Relaxed point defects in PtSbAs (Pbca)

Each is one defect in a periodic cell, named by the atoms that it adds and removes. Nearby atoms may have rearranged, and its site needn't be the most stable one. Unless it was free, the lattice is the bulk crystal's, which may come from another functional.

One interstitial As atom (As33Pt32Sb32, charge +1), loosely relaxed in r2SCAN+rVV10:
97
Lattice="0 12.6759 0 12.4856 6.338 0 0 6.338 -12.5157" pbc="T T T"
As 4.751 9.169 -12.009
As 5.617 19.668 -12.05
As 10.172 11.518 -11.675
As 3.9 11.667 -11.663
As 5.426 14.661 -11.683
As 11.681 14.706 -11.695
As 3.885 17.711 -11.693
As 10.19 17.859 -11.677
As 11.676 21.044 -11.679
Pt 3.131 7.406 -10.968
Pt 9.436 13.822 -10.966
Pt 12.447 16.987 -10.974
Pt 9.438 20.157 -10.958
Pt 12.427 23.326 -10.965
Pt 6.24 10.766 -10.941
Pt 3.133 13.882 -10.941
Pt 6.221 16.871 -10.922
Sb 0.69 6.756 -10.27
Sb 8.626 9.925 -10.27
Sb 0.716 13.104 -10.262
Sb 8.676 16.246 -10.253
Sb 2.394 9.966 -10.245
Sb 7.003 13.145 -10.239
Sb 2.33 16.26 -10.188
Sb 7.147 19.272 -10.059
Sb 3.842 6.746 -8.486
Sb 5.522 9.927 -8.523
Sb 3.848 13.096 -8.489
Sb 10.09 13.084 -8.49
Sb 5.508 16.249 -8.457
Sb 11.769 16.273 -8.492
Sb 10.115 19.429 -8.462
Sb 11.761 22.608 -8.487
Pt 0.045 7.482 -7.796
Pt 6.275 7.491 -7.76
Pt 3.089 10.649 -7.78
Pt 9.325 10.636 -7.79
Pt 0.053 13.819 -7.786
Pt 6.288 13.818 -7.776
Pt 3.075 16.989 -7.759
Pt 9.33 16.977 -7.777
As 0.816 5.195 -7.077
As 2.299 8.362 -7.096
As 8.545 8.366 -7.078
As 0.825 11.527 -7.082
As 7.066 11.513 -7.104
As 2.299 14.696 -7.092
As 8.548 14.693 -7.084
As 7.06 17.848 -7.065
As 5.422 7.508 -5.404
As 3.951 10.668 -5.425
As 10.192 10.675 -5.421
As 5.415 13.824 -5.422
As 11.668 13.846 -5.425
As 3.942 17.013 -5.402
As 10.192 17.017 -5.414
As 11.672 20.186 -5.416
Pt 3.161 8.388 -4.727
Pt 9.413 8.393 -4.72
Pt 6.215 11.524 -4.746
Pt 12.442 11.559 -4.71
Pt 3.158 14.717 -4.734
Pt 9.413 14.732 -4.72
Pt 6.199 17.896 -4.7
Pt 12.446 17.893 -4.713
Sb 6.97 15.453 -4.066
Sb 0.727 2.767 -4.017
Sb 2.394 5.953 -4.018
Sb 0.724 9.102 -4.013
Sb 6.978 9.092 -4.006
Sb 2.398 12.277 -4.03
Sb 8.648 12.274 -4.02
Sb 8.648 18.622 -4.012
Sb 3.849 9.075 -2.253
Sb 5.518 12.214 -2.308
Sb 3.824 15.454 -2.268
Sb 5.524 5.921 -2.226
Sb 10.089 9.099 -2.243
Sb 11.764 12.272 -2.234
Sb 10.098 15.446 -2.25
Sb 11.768 18.613 -2.24
Pt 0.043 2.043 -1.55
Pt 3.063 5.248 -1.555
Pt 3.07 11.513 -1.573
Pt 6.315 14.704 -1.643
Pt 0.036 8.383 -1.539
Pt 6.29 8.358 -1.542
Pt 9.326 11.545 -1.541
Pt 9.333 17.891 -1.545
As 2.284 13.798 -0.871
As 0.817 4.335 -0.836
As 7.093 4.325 -0.831
As 2.294 7.534 -0.821
As 8.561 7.505 -0.827
As 7.066 10.632 -0.83
As 0.804 10.665 -0.831
As 8.587 13.846 -0.835

One interstitial As atom (As33Pt32Sb32, charge +3), loosely relaxed in r2SCAN+rVV10:
97
Lattice="0 12.6759 0 12.4856 6.338 0 0 6.338 -12.5157" pbc="T T T"
As 10.167 11.513 -11.658
As 3.922 17.879 -11.674
As 10.142 17.856 -11.652
As 11.639 21.037 -11.668
As 3.922 11.54 -11.647
As 5.415 14.692 -11.648
As 11.646 14.709 -11.636
As 5.449 21.014 -11.636
Pt 6.188 10.641 -10.955
Pt 6.174 16.98 -10.951
Pt 12.438 23.311 -10.958
Pt 3.15 13.82 -10.933
Pt 9.4 13.81 -10.946
Pt 12.399 17.018 -10.932
Pt 9.385 20.148 -10.95
Pt 3.193 7.454 -10.813
Sb 8.628 9.925 -10.258
Sb 6.957 13.084 -10.26
Sb 0.715 6.736 -10.246
Sb 0.693 13.12 -10.248
Sb 2.393 16.271 -10.25
Sb 8.615 16.254 -10.243
Sb 6.963 19.408 -10.237
Sb 2.36 10.006 -10.149
Sb 5.533 9.908 -8.483
Sb 3.85 13.069 -8.475
Sb 10.072 13.07 -8.484
Sb 5.506 16.246 -8.478
Sb 11.729 16.251 -8.48
Sb 10.069 19.41 -8.478
Sb 11.749 22.59 -8.486
Sb 3.851 6.7 -8.381
Pt 0.026 7.467 -7.792
Pt 6.288 7.452 -7.758
Pt 9.313 10.623 -7.779
Pt 0.024 13.804 -7.774
Pt 6.282 13.797 -7.785
Pt 9.302 16.965 -7.769
Pt 3.098 10.634 -7.743
Pt 3.064 16.948 -7.745
As 0.799 5.179 -7.084
As 2.279 8.348 -7.068
As 8.538 8.347 -7.07
As 0.8 11.508 -7.088
As 7.069 11.514 -7.082
As 2.278 14.668 -7.102
As 8.531 14.677 -7.079
As 7.048 17.834 -7.06
As 4.046 10.573 -5.458
As 5.436 7.489 -5.393
As 10.166 10.678 -5.419
As 5.427 13.823 -5.418
As 11.645 13.871 -5.431
As 3.937 17.009 -5.392
As 10.163 17.015 -5.411
As 11.64 20.176 -5.41
Pt 3.135 14.689 -4.756
Pt 3.167 8.368 -4.709
Pt 9.402 8.394 -4.706
Pt 6.216 11.537 -4.708
Pt 12.41 11.594 -4.729
Pt 9.396 14.729 -4.715
Pt 6.191 17.877 -4.683
Pt 12.414 17.876 -4.722
Sb 2.408 12.138 -4.203
Sb 0.678 2.82 -4.071
Sb 2.37 5.956 -4.012
Sb 0.71 9.097 -4.01
Sb 6.974 9.095 -3.984
Sb 8.633 12.284 -4.012
Sb 6.972 15.425 -4.011
Sb 8.629 18.619 -4
Sb 11.682 12.339 -2.288
Sb 3.977 15.59 -2.337
Sb 5.531 5.95 -2.207
Sb 3.879 9.006 -2.233
Sb 10.043 9.119 -2.226
Sb 5.532 12.237 -2.238
Sb 10.066 15.454 -2.235
Sb 11.741 18.582 -2.233
As 2.131 13.555 -1.897
Pt 3.128 11.398 -1.569
Pt 3.048 5.303 -1.535
Pt 0.019 8.404 -1.526
Pt 6.304 8.377 -1.503
Pt 12.48 8.461 -1.528
Pt 9.299 11.566 -1.524
Pt 6.281 14.703 -1.52
Pt 9.303 17.901 -1.52
As 7.053 4.326 -0.803
As 0.728 4.513 -0.809
As 2.274 7.54 -0.779
As 8.55 7.511 -0.794
As 0.828 10.662 -0.805
As 7.055 10.671 -0.799
As 8.534 13.853 -0.814
As 2.354 2.407 -0.135

One interstitial As atom (As33Pt32Sb32, charge -1), loosely relaxed in r2SCAN+rVV10:
97
Lattice="0 12.6759 0 12.4856 6.338 0 0 6.338 -12.5157" pbc="T T T"
As 3.508 16.558 -12.315
As 3.981 11.528 -11.689
As 10.17 11.546 -11.675
As 5.46 14.746 -11.654
As 11.703 14.702 -11.67
As 10.214 17.894 -11.684
As 5.479 21.078 -11.671
As 11.693 21.054 -11.678
As 4.437 18.322 -11.134
Pt 3.147 7.685 -10.969
Pt 6.233 10.691 -10.95
Pt 12.446 17.008 -10.974
Pt 9.458 20.188 -10.961
Pt 12.404 23.35 -10.957
Pt 3.184 13.748 -10.899
Pt 9.444 13.826 -10.945
Pt 6.446 16.989 -10.841
Sb 0.758 6.78 -10.252
Sb 2.391 10.029 -10.256
Sb 0.722 13.097 -10.256
Sb 8.656 9.96 -10.249
Sb 6.998 13.122 -10.24
Sb 8.791 16.26 -10.217
Sb 7.072 19.489 -10.206
Sb 2.234 16.147 -10.1
Sb 3.883 6.721 -8.527
Sb 5.519 9.931 -8.496
Sb 3.884 13.083 -8.451
Sb 10.106 13.089 -8.478
Sb 5.559 16.247 -8.453
Sb 11.785 16.281 -8.492
Sb 10.102 19.438 -8.471
Sb 11.742 22.629 -8.466
Pt 0.045 7.501 -7.784
Pt 6.301 7.484 -7.769
Pt 3.088 10.66 -7.778
Pt 9.317 10.655 -7.761
Pt 0.045 13.828 -7.782
Pt 6.313 13.819 -7.752
Pt 3.09 17.004 -7.744
Pt 9.365 16.985 -7.744
As 0.827 5.213 -7.071
As 2.306 8.368 -7.126
As 8.544 8.367 -7.067
As 0.826 11.537 -7.087
As 7.057 11.516 -7.063
As 2.311 14.698 -7.091
As 8.567 14.697 -7.068
As 7.089 17.86 -7.058
As 5.428 7.513 -5.424
As 3.945 10.69 -5.419
As 10.184 10.694 -5.402
As 5.439 13.855 -5.391
As 11.665 13.857 -5.415
As 3.958 17.031 -5.395
As 10.181 17.023 -5.387
As 11.663 20.211 -5.418
Pt 3.149 8.378 -4.775
Pt 9.406 8.406 -4.709
Pt 6.197 11.562 -4.677
Pt 12.445 11.566 -4.705
Pt 9.41 14.739 -4.7
Pt 3.176 14.754 -4.737
Pt 6.209 17.909 -4.695
Pt 12.423 17.911 -4.733
Sb 2.367 12.337 -4.117
Sb 0.731 2.778 -4.006
Sb 2.398 5.949 -4.006
Sb 0.723 9.116 -4.025
Sb 6.968 9.114 -4.004
Sb 8.632 12.291 -3.992
Sb 6.972 15.452 -3.99
Sb 8.641 18.636 -4.002
Sb 3.858 9.041 -2.349
Sb 11.734 18.644 -2.266
Sb 5.531 5.933 -2.22
Sb 10.092 9.118 -2.229
Sb 5.476 12.27 -2.182
Sb 11.777 12.279 -2.23
Sb 3.84 15.411 -2.231
Sb 10.089 15.453 -2.222
Pt 2.931 11.546 -1.726
Pt 0.048 2.055 -1.541
Pt 3.092 5.194 -1.541
Pt 0.049 8.388 -1.543
Pt 6.298 8.392 -1.538
Pt 9.33 11.564 -1.538
Pt 6.294 14.724 -1.529
Pt 9.314 17.907 -1.535
As 0.721 10.694 -0.851
As 0.826 4.332 -0.833
As 7.065 4.339 -0.814
As 2.317 7.491 -0.822
As 8.561 7.524 -0.813
As 7.081 10.678 -0.797
As 2.291 13.808 -0.833
As 8.56 13.858 -0.818

Pt in place of one Sb atom (As32Pt33Sb31, charge +1), relaxed in r2SCAN+rVV10:
96
Lattice="0 12.6759 0 12.4856 6.338 0 0 6.338 -12.5157" pbc="T T T"
As 3.914 11.5 -11.676
As 10.158 11.468 -11.705
As 5.427 14.68 -11.678
As 10.179 17.813 -11.682
As 3.944 17.85 -11.691
As 5.434 21.007 -11.695
As 11.654 20.98 -11.691
As 11.792 14.567 -11.597
Pt 3.177 7.477 -10.993
Pt 6.185 10.619 -10.977
Pt 3.161 13.81 -10.966
Pt 9.436 13.763 -10.964
Pt 6.2 16.959 -10.975
Pt 12.45 16.954 -10.962
Pt 9.396 20.121 -10.968
Pt 12.397 23.279 -11.014
Pt 0.674 6.754 -10.301
Sb 2.386 9.891 -10.255
Sb 8.624 9.902 -10.27
Sb 0.722 13.083 -10.268
Sb 6.96 13.071 -10.284
Sb 8.639 16.222 -10.274
Sb 2.372 16.294 -10.289
Sb 6.955 19.399 -10.264
Sb 3.81 6.747 -8.516
Sb 5.508 9.913 -8.496
Sb 3.838 13.078 -8.499
Sb 10.109 13.052 -8.497
Sb 5.507 16.249 -8.502
Sb 11.744 16.267 -8.49
Sb 10.074 19.406 -8.485
Sb 11.754 22.594 -8.512
Pt 0.032 7.501 -7.78
Pt 6.266 7.459 -7.797
Pt 3.071 10.631 -7.786
Pt 9.316 10.612 -7.79
Pt 0.034 13.804 -7.798
Pt 6.286 13.793 -7.805
Pt 3.063 16.972 -7.803
Pt 9.305 16.961 -7.793
As 0.806 5.194 -7.122
As 8.526 8.339 -7.088
As 2.298 8.353 -7.087
As 0.809 11.513 -7.086
As 7.059 11.504 -7.096
As 2.289 14.689 -7.101
As 8.54 14.673 -7.113
As 7.043 17.846 -7.093
As 5.42 7.508 -5.428
As 3.946 10.678 -5.423
As 10.183 10.666 -5.422
As 5.418 13.837 -5.439
As 11.677 13.847 -5.423
As 3.937 17.024 -5.437
As 10.178 17.017 -5.427
As 11.662 20.184 -5.426
Pt 3.164 8.399 -4.721
Pt 9.404 8.388 -4.722
Pt 6.202 11.554 -4.723
Pt 12.443 11.554 -4.729
Pt 3.159 14.738 -4.736
Pt 9.405 14.729 -4.741
Pt 6.191 17.892 -4.72
Pt 12.438 17.898 -4.716
Sb 0.719 2.763 -4.016
Sb 2.398 5.949 -4.023
Sb 0.726 9.118 -4.006
Sb 6.968 9.1 -4.016
Sb 2.399 12.287 -4.024
Sb 8.646 12.277 -4.026
Sb 6.963 15.44 -4.031
Sb 8.634 18.62 -4.022
Sb 3.852 15.45 -2.261
Sb 10.076 15.436 -2.257
Sb 5.514 5.944 -2.241
Sb 3.852 9.099 -2.242
Sb 10.103 9.094 -2.232
Sb 5.527 12.268 -2.249
Sb 11.76 12.263 -2.234
Sb 11.749 18.621 -2.246
Pt 6.286 14.714 -1.558
Pt 9.303 17.884 -1.552
Pt 0.061 2.033 -1.521
Pt 3.076 5.219 -1.541
Pt 0.032 8.389 -1.532
Pt 6.293 8.382 -1.541
Pt 3.086 11.556 -1.548
Pt 9.316 11.55 -1.546
As 0.81 4.329 -0.813
As 7.041 4.332 -0.842
As 2.309 7.52 -0.825
As 8.565 7.51 -0.823
As 0.816 10.705 -0.836
As 7.057 10.667 -0.838
As 8.545 13.84 -0.839
As 2.332 13.856 -0.839

Pt in place of one Sb atom (As32Pt33Sb31, charge -1), relaxed in r2SCAN+rVV10:
96
Lattice="0 12.6759 0 12.4856 6.338 0 0 6.338 -12.5157" pbc="T T T"
As 3.93 11.491 -11.659
As 10.175 11.498 -11.69
As 5.431 14.681 -11.68
As 3.959 17.834 -11.685
As 10.196 17.818 -11.676
As 5.474 21.032 -11.698
As 11.686 21.016 -11.665
As 11.759 14.553 -11.56
Pt 3.284 7.453 -11.007
Pt 6.217 10.639 -10.975
Pt 3.165 13.81 -10.959
Pt 9.404 13.79 -10.96
Pt 12.46 16.95 -10.951
Pt 6.212 16.964 -10.973
Pt 9.429 20.13 -10.959
Pt 12.418 23.331 -10.974
Pt 0.779 6.859 -10.322
Sb 2.401 9.842 -10.255
Sb 8.645 9.913 -10.27
Sb 0.736 13.08 -10.261
Sb 6.959 13.084 -10.272
Sb 8.645 16.238 -10.269
Sb 2.38 16.29 -10.27
Sb 6.982 19.416 -10.282
Sb 3.809 6.73 -8.528
Sb 5.519 9.913 -8.505
Sb 3.836 13.072 -8.49
Sb 10.11 13.056 -8.519
Sb 5.515 16.253 -8.502
Sb 11.748 16.253 -8.492
Sb 10.081 19.405 -8.481
Sb 11.768 22.601 -8.495
Pt 0.001 7.484 -7.791
Pt 6.275 7.456 -7.805
Pt 3.079 10.618 -7.788
Pt 9.323 10.618 -7.785
Pt 0.039 13.796 -7.793
Pt 6.28 13.801 -7.798
Pt 3.078 16.962 -7.787
Pt 9.313 16.959 -7.786
As 0.813 5.198 -7.104
As 2.287 8.334 -7.095
As 8.535 8.339 -7.087
As 0.814 11.499 -7.084
As 7.059 11.505 -7.089
As 2.293 14.684 -7.086
As 8.549 14.663 -7.103
As 7.051 17.846 -7.094
As 5.423 7.5 -5.436
As 3.949 10.661 -5.42
As 10.19 10.663 -5.413
As 5.423 13.834 -5.424
As 11.683 13.836 -5.417
As 3.941 17.001 -5.417
As 10.187 17.006 -5.42
As 11.674 20.177 -5.418
Pt 3.163 8.378 -4.721
Pt 9.413 8.381 -4.716
Pt 6.206 11.546 -4.71
Pt 12.449 11.544 -4.708
Pt 3.162 14.72 -4.715
Pt 9.414 14.723 -4.725
Pt 6.203 17.884 -4.721
Pt 12.447 17.885 -4.709
Sb 0.725 2.749 -3.994
Sb 2.405 5.928 -4.007
Sb 0.724 9.098 -4.001
Sb 6.97 9.088 -4.017
Sb 2.406 12.271 -4.015
Sb 8.65 12.272 -4.016
Sb 6.969 15.433 -4.02
Sb 8.643 18.611 -4.016
Sb 5.522 5.923 -2.24
Sb 3.852 9.086 -2.245
Sb 10.103 9.082 -2.216
Sb 5.535 12.268 -2.233
Sb 11.777 12.257 -2.215
Sb 3.852 15.409 -2.223
Sb 10.097 15.429 -2.247
Sb 11.769 18.605 -2.232
Pt 0.054 2.017 -1.501
Pt 3.084 5.195 -1.53
Pt 0.049 8.388 -1.514
Pt 6.291 8.368 -1.546
Pt 3.094 11.541 -1.545
Pt 9.328 11.541 -1.541
Pt 6.319 14.712 -1.547
Pt 9.322 17.878 -1.546
As 0.823 4.311 -0.799
As 7.062 4.329 -0.836
As 2.316 7.503 -0.821
As 8.553 7.499 -0.819
As 0.829 10.695 -0.811
As 7.065 10.656 -0.837
As 2.311 13.813 -0.786
As 8.575 13.838 -0.829

Pt in place of one Sb atom (As32Pt33Sb31, charge -3), relaxed in r2SCAN+rVV10:
96
Lattice="0 12.6759 0 12.4856 6.338 0 0 6.338 -12.5157" pbc="T T T"
As 3.92 11.493 -11.658
As 10.183 11.511 -11.685
As 5.437 14.68 -11.682
As 3.959 17.837 -11.686
As 10.2 17.832 -11.677
As 5.463 21.032 -11.703
As 11.682 21.021 -11.662
As 11.828 14.512 -11.568
Pt 3.264 7.456 -11.026
Pt 6.207 10.642 -10.973
Pt 3.159 13.818 -10.963
Pt 9.415 13.799 -10.961
Pt 6.219 16.969 -10.976
Pt 12.458 16.978 -10.966
Pt 9.423 20.137 -10.961
Pt 12.419 23.325 -10.953
Sb 2.38 9.839 -10.263
Sb 8.643 9.921 -10.271
Sb 0.735 13.086 -10.256
Sb 6.971 13.082 -10.269
Sb 8.664 16.243 -10.273
Sb 2.381 16.294 -10.267
Sb 6.974 19.421 -10.279
Pt 0.798 6.827 -10.232
Sb 3.781 6.729 -8.537
Sb 5.514 9.917 -8.506
Sb 3.841 13.07 -8.5
Sb 10.137 13.067 -8.526
Sb 11.743 16.239 -8.509
Sb 5.52 16.257 -8.501
Sb 10.074 19.416 -8.482
Sb 11.773 22.607 -8.487
Pt 6.26 7.46 -7.807
Pt 3.073 10.622 -7.795
Pt 9.332 10.631 -7.793
Pt 0.03 13.803 -7.793
Pt 6.277 13.81 -7.8
Pt 3.081 16.952 -7.786
Pt 9.315 16.965 -7.783
Pt 0 7.498 -7.731
As 0.824 5.208 -7.113
As 2.272 8.342 -7.092
As 8.523 8.353 -7.085
As 0.801 11.501 -7.093
As 7.062 11.51 -7.093
As 2.295 14.674 -7.094
As 8.557 14.66 -7.099
As 7.051 17.853 -7.088
As 5.419 7.495 -5.434
As 3.945 10.66 -5.424
As 10.202 10.658 -5.424
As 5.43 13.835 -5.427
As 11.662 13.845 -5.394
As 3.944 16.996 -5.423
As 10.184 17.006 -5.417
As 11.674 20.182 -5.416
Pt 3.163 8.372 -4.72
Pt 9.41 8.38 -4.706
Pt 6.21 11.54 -4.715
Pt 12.448 11.552 -4.716
Pt 3.166 14.716 -4.731
Pt 9.409 14.727 -4.708
Pt 6.194 17.882 -4.711
Pt 12.447 17.883 -4.707
Sb 0.733 2.763 -4.012
Sb 2.401 5.925 -4.016
Sb 0.723 9.093 -3.994
Sb 6.967 9.082 -4.016
Sb 2.405 12.27 -4.017
Sb 8.658 12.267 -4.02
Sb 6.964 15.432 -4.025
Sb 8.639 18.612 -4.011
Sb 5.523 5.916 -2.227
Sb 3.855 9.081 -2.248
Sb 10.111 9.081 -2.203
Sb 5.537 12.261 -2.24
Sb 11.782 12.253 -2.219
Sb 3.839 15.403 -2.234
Sb 10.1 15.425 -2.238
Sb 11.772 18.6 -2.227
Pt 6.311 14.706 -1.552
Pt 0.059 2.015 -1.549
Pt 3.079 5.189 -1.535
Pt 0.05 8.38 -1.509
Pt 6.291 8.361 -1.544
Pt 3.095 11.538 -1.546
Pt 9.329 11.543 -1.54
Pt 9.33 17.87 -1.544
As 0.817 4.292 -0.812
As 7.064 4.32 -0.832
As 2.316 7.498 -0.823
As 8.561 7.494 -0.816
As 0.832 10.688 -0.798
As 7.07 10.65 -0.836
As 2.297 13.815 -0.804
As 8.569 13.838 -0.831

Pt in place of one Sb atom (As32Pt33Sb31, charge -2, atomic moments summing to 0.8 μB), relaxed in r2SCAN+rVV10:
96
Lattice="0 12.6759 0 12.4856 6.338 0 0 6.338 -12.5157" pbc="T T T"
As 3.923 11.49 -11.659
As 10.179 11.503 -11.685
As 5.435 14.679 -11.68
As 3.959 17.837 -11.685
As 10.196 17.826 -11.677
As 5.47 21.031 -11.7
As 11.685 21.017 -11.661
As 11.799 14.53 -11.572
Pt 3.275 7.457 -11.018
Pt 6.21 10.64 -10.974
Pt 3.162 13.813 -10.962
Pt 9.415 13.796 -10.965
Pt 6.214 16.966 -10.973
Pt 12.456 16.962 -10.962
Pt 9.426 20.132 -10.959
Pt 12.417 23.326 -10.96
Pt 0.789 6.839 -10.277
Sb 2.386 9.84 -10.259
Sb 8.643 9.916 -10.27
Sb 0.735 13.081 -10.257
Sb 6.969 13.082 -10.272
Sb 8.655 16.24 -10.272
Sb 2.381 16.292 -10.267
Sb 6.977 19.418 -10.279
Sb 3.799 6.73 -8.534
Sb 5.515 9.913 -8.504
Sb 3.841 13.071 -8.496
Sb 10.131 13.061 -8.526
Sb 11.748 16.241 -8.502
Sb 5.517 16.254 -8.5
Sb 10.08 19.408 -8.481
Sb 11.772 22.601 -8.488
Pt 0.004 7.49 -7.756
Pt 6.27 7.457 -7.805
Pt 3.075 10.619 -7.791
Pt 9.328 10.625 -7.789
Pt 0.036 13.797 -7.791
Pt 6.282 13.804 -7.8
Pt 3.08 16.957 -7.785
Pt 9.315 16.959 -7.785
As 0.819 5.202 -7.107
As 2.281 8.336 -7.094
As 8.532 8.345 -7.088
As 0.806 11.498 -7.088
As 7.06 11.506 -7.091
As 2.296 14.678 -7.091
As 8.557 14.659 -7.1
As 7.052 17.848 -7.091
As 5.42 7.5 -5.435
As 3.946 10.661 -5.422
As 10.194 10.661 -5.418
As 5.429 13.835 -5.427
As 11.668 13.842 -5.403
As 3.943 16.999 -5.419
As 10.185 17.006 -5.418
As 11.675 20.181 -5.417
Pt 3.162 8.377 -4.72
Pt 9.412 8.381 -4.712
Pt 6.207 11.542 -4.712
Pt 12.447 11.548 -4.713
Pt 3.167 14.717 -4.724
Pt 9.409 14.727 -4.714
Pt 6.197 17.886 -4.717
Pt 12.446 17.884 -4.707
Sb 0.732 2.758 -4.007
Sb 2.401 5.928 -4.012
Sb 0.72 9.094 -3.997
Sb 6.969 9.085 -4.016
Sb 2.405 12.271 -4.016
Sb 8.653 12.272 -4.018
Sb 6.964 15.434 -4.024
Sb 8.641 18.611 -4.013
Sb 5.52 5.92 -2.234
Sb 3.853 9.085 -2.245
Sb 10.109 9.085 -2.213
Sb 5.534 12.266 -2.237
Sb 11.778 12.257 -2.218
Sb 3.844 15.407 -2.229
Sb 10.097 15.429 -2.241
Sb 11.77 18.603 -2.229
Pt 0.057 2.019 -1.53
Pt 3.079 5.193 -1.534
Pt 0.048 8.386 -1.51
Pt 6.291 8.364 -1.544
Pt 3.092 11.54 -1.544
Pt 9.326 11.543 -1.54
Pt 6.314 14.711 -1.549
Pt 9.325 17.875 -1.543
As 0.819 4.302 -0.808
As 7.061 4.326 -0.834
As 2.314 7.502 -0.822
As 8.56 7.5 -0.82
As 0.829 10.693 -0.802
As 7.065 10.655 -0.836
As 2.302 13.816 -0.795
As 8.571 13.84 -0.828

Pt in place of one As atom (As31Pt33Sb32, charge +1), loosely relaxed in r2SCAN+rVV10:
96
Lattice="0 12.6759 0 12.4856 6.338 0 0 6.338 -12.5157" pbc="T T T"
As 3.935 11.453 -11.693
As 10.187 11.509 -11.688
As 5.421 14.658 -11.695
As 11.669 14.686 -11.691
As 3.911 17.836 -11.688
As 10.178 17.857 -11.68
Pt 5.398 20.991 -11.68
As 11.688 21.008 -11.685
Pt 6.263 10.692 -11.001
Pt 3.163 13.781 -10.973
Pt 9.418 13.814 -10.98
Pt 6.183 16.965 -10.995
Pt 12.435 16.969 -10.977
Pt 9.415 20.146 -10.974
Pt 12.436 23.294 -10.977
Pt 3.067 7.375 -10.905
Sb 2.382 9.877 -10.268
Sb 8.657 9.925 -10.268
Sb 0.725 13.067 -10.271
Sb 6.982 13.114 -10.288
Sb 2.394 16.231 -10.266
Sb 8.631 16.272 -10.274
Sb 6.908 19.476 -10.323
Sb 0.65 6.721 -10.245
Sb 5.505 9.895 -8.55
Sb 3.813 6.711 -8.462
Sb 3.837 13.056 -8.493
Sb 10.071 13.074 -8.486
Sb 5.514 16.254 -8.507
Sb 11.751 16.254 -8.499
Sb 10.081 19.416 -8.503
Sb 11.758 22.583 -8.494
Pt 0.027 7.461 -7.783
Pt 6.266 7.466 -7.804
Pt 3.073 10.614 -7.797
Pt 9.316 10.625 -7.789
Pt 0.04 13.793 -7.796
Pt 6.279 13.792 -7.8
Pt 3.069 16.942 -7.781
Pt 9.309 16.971 -7.796
As 0.811 5.163 -7.086
As 2.283 8.341 -7.081
As 8.53 8.342 -7.096
As 0.813 11.504 -7.091
As 7.043 11.485 -7.101
As 2.298 14.665 -7.087
As 8.53 14.691 -7.094
As 7.048 17.859 -7.103
As 5.431 7.51 -5.424
As 3.948 10.671 -5.429
As 10.185 10.671 -5.426
As 5.43 13.844 -5.424
As 11.666 13.839 -5.42
As 3.94 17.007 -5.415
As 10.189 17.021 -5.429
As 11.672 20.181 -5.427
Pt 3.164 8.392 -4.722
Pt 9.41 8.393 -4.73
Pt 6.207 11.557 -4.717
Pt 12.442 11.55 -4.713
Pt 3.171 14.724 -4.718
Pt 9.415 14.734 -4.733
Pt 6.202 17.9 -4.723
Pt 12.447 17.892 -4.719
Sb 0.732 2.76 -4.015
Sb 2.398 5.944 -4.02
Sb 0.727 9.106 -4.02
Sb 6.972 9.108 -4.016
Sb 2.407 12.276 -4.024
Sb 8.649 12.283 -4.026
Sb 6.985 15.463 -4.047
Sb 8.647 18.627 -4.024
Sb 3.854 9.102 -2.251
Sb 10.102 9.107 -2.253
Sb 10.106 15.445 -2.251
Sb 5.523 5.938 -2.241
Sb 5.532 12.282 -2.227
Sb 11.773 12.275 -2.239
Sb 3.866 15.433 -2.229
Sb 11.779 18.615 -2.24
Pt 3.08 11.552 -1.55
Pt 6.351 14.727 -1.591
Pt 9.335 17.898 -1.551
Pt 0.057 2.047 -1.544
Pt 3.084 5.214 -1.548
Pt 0.058 8.379 -1.548
Pt 6.294 8.386 -1.542
Pt 9.334 11.558 -1.547
As 0.818 4.337 -0.835
As 7.089 4.348 -0.844
As 2.322 7.505 -0.832
As 8.568 7.522 -0.842
As 0.822 10.663 -0.837
As 7.067 10.677 -0.831
As 2.317 13.846 -0.814
As 8.577 13.848 -0.847
